Relaxed structures: CsZnP

In CsZnP, a fraction x of the P atoms was replaced by As. Every composition used one cell of 12 atoms with 4 of these sites, and the atoms and the lattice relaxed.

CsZnP (started in P63/mmc), relaxed in LDA (CP2K):
{"group": "Cmcm", "cell": {"a": 4.048, "b": 7.003, "c": 11.285}, "sites": [["Cs", "4a", 0, 0, 0], ["P", "4c", 0, 0.3339, 0.25], ["Zn", "4c", 0, 0.3326, 0.75]]}

Cs4Zn4AsP3 (Imm2), relaxed in PBEsol (our DFT code):
{"group": "Imm2", "cell": {"a": 4.109, "b": 22.956, "c": 7.113}, "sites": [["As", "2b", 0, 0.5, 0.6657], ["Cs", "4d", 0, 0.1255, 0.9983], ["Cs", "4d", 0, 0.374, 0.0016], ["P", "2a", 0, 0, 0.6677], ["P", "4d", 0, 0.2494, 0.3334], ["Zn", "2a", 0, 0, 0.342], ["Zn", "2b", 0, 0.5, 0.3244], ["Zn", "4d", 0, 0.2502, 0.6668]]}

Cs4Zn4AsP3 (Imm2), relaxed in r2SCAN (our DFT code):
{"group": "Imm2", "cell": {"a": 4.134, "b": 23.448, "c": 7.159}, "sites": [["As", "2b", 0, 0.5, 0.6659], ["Cs", "4d", 0, 0.1254, 0.9985], ["Cs", "4d", 0, 0.3741, 0.0014], ["P", "2a", 0, 0, 0.6675], ["P", "4d", 0, 0.2495, 0.3334], ["Zn", "2a", 0, 0, 0.3419], ["Zn", "2b", 0, 0.5, 0.3246], ["Zn", "4d", 0, 0.2502, 0.6668]]}

Cs2Zn2AsP (C2/m), relaxed in PBEsol (our DFT code):
{"group": "C2/m", "cell": {"a": 24.117, "b": 4.146, "c": 7.179, "beta": 107.32}, "sites": [["As", "4i", 0.1257, 0, 0.4598], ["Cs", "2a", 0, 0, 0], ["Cs", "2d", 0, 0.5, 0.5], ["Cs", "4i", 0.2495, 0.5, 0.753], ["P", "4i", 0.1243, 0.5, 0.9567], ["Zn", "4i", 0.1247, 0, 0.8003], ["Zn", "4i", 0.1252, 0.5, 0.2831]]}

Cs2Zn2AsP (C2/m), relaxed in r2SCAN (our DFT code):
{"group": "C2/m", "cell": {"a": 24.599, "b": 4.17, "c": 7.224, "beta": 107.08}, "sites": [["As", "4i", 0.1255, 0, 0.4595], ["Cs", "2a", 0, 0, 0], ["Cs", "2d", 0, 0.5, 0.5], ["Cs", "4i", 0.2495, 0.5, 0.7525], ["P", "4i", 0.1244, 0.5, 0.9571], ["Zn", "4i", 0.1248, 0, 0.8001], ["Zn", "4i", 0.1252, 0.5, 0.2833]]}

Cs2Zn2AsP (C2/m), relaxed in LDA (CP2K):
{"group": "C2/m", "cell": {"a": 23.724, "b": 4.122, "c": 7.136, "beta": 107.51}, "sites": [["As", "4i", 0.1256, 0, 0.7914], ["Cs", "2a", 0, 0, 0], ["Cs", "2d", 0, 0.5, 0.5], ["Cs", "4i", 0.2492, 0.5, 0.7469], ["P", "4i", 0.1244, 0.5, 0.2919], ["Zn", "4i", 0.1247, 0, 0.4489], ["Zn", "4i", 0.1252, 0.5, 0.9675]]}

Cs4Zn4As3P (Imm2), relaxed in PBEsol (our DFT code):
{"group": "Imm2", "cell": {"a": 4.188, "b": 23.079, "c": 7.246}, "sites": [["As", "2a", 0, 0, 0.334], ["As", "4d", 0, 0.2507, 0.6666], ["Cs", "4d", 0, 0.1246, 0.9983], ["Cs", "4d", 0, 0.376, 0.0019], ["P", "2b", 0, 0.5, 0.3326], ["Zn", "2a", 0, 0, 0.6757], ["Zn", "2b", 0, 0.5, 0.658], ["Zn", "4d", 0, 0.2497, 0.333]]}

Cs4Zn4As3P (Imm2), relaxed in r2SCAN (our DFT code):
{"group": "Imm2", "cell": {"a": 4.211, "b": 23.569, "c": 7.289}, "sites": [["As", "2a", 0, 0, 0.6662], ["As", "4d", 0, 0.2506, 0.3334], ["Cs", "4d", 0, 0.1246, 0.0015], ["Cs", "4d", 0, 0.3759, 0.9983], ["P", "2b", 0, 0.5, 0.6672], ["Zn", "2a", 0, 0, 0.3245], ["Zn", "2b", 0, 0.5, 0.3419], ["Zn", "4d", 0, 0.2498, 0.6669]]}

CsZnAs (started in Cmcm), relaxed in HSE06 (our DFT code):
{"group": "P6_3/mmc", "cell": {"a": 4.282, "c": 11.816}, "sites": [["As", "2d", "1/3", "2/3", 0.75], ["Cs", "2a", 0, 0, 0], ["Zn", "2c", "1/3", "2/3", 0.25]]}

CsZnAs (Cmcm), relaxed in PBEsol (our DFT code):
{"group": "Cmcm", "cell": {"a": 4.228, "b": 7.311, "c": 11.57}, "sites": [["As", "4c", 0, 0.3335, 0.25], ["Cs", "4a", 0, 0, 0], ["Zn", "4c", 0, 0.3329, 0.75]]}

CsZnAs (Cmcm), relaxed in r2SCAN (our DFT code):
{"group": "Cmcm", "cell": {"a": 4.25, "b": 7.353, "c": 11.813}, "sites": [["As", "4c", 0, 0.3335, 0.25], ["Cs", "4a", 0, 0, 0], ["Zn", "4c", 0, 0.333, 0.75]]}

CsZnAs (Cmcm), relaxed in LDA (CP2K):
{"group": "Cmcm", "cell": {"a": 4.205, "b": 7.271, "c": 11.321}, "sites": [["As", "4c", 0, 0.3334, 0.25], ["Cs", "4a", 0, 0, 0], ["Zn", "4c", 0, 0.3331, 0.75]]}
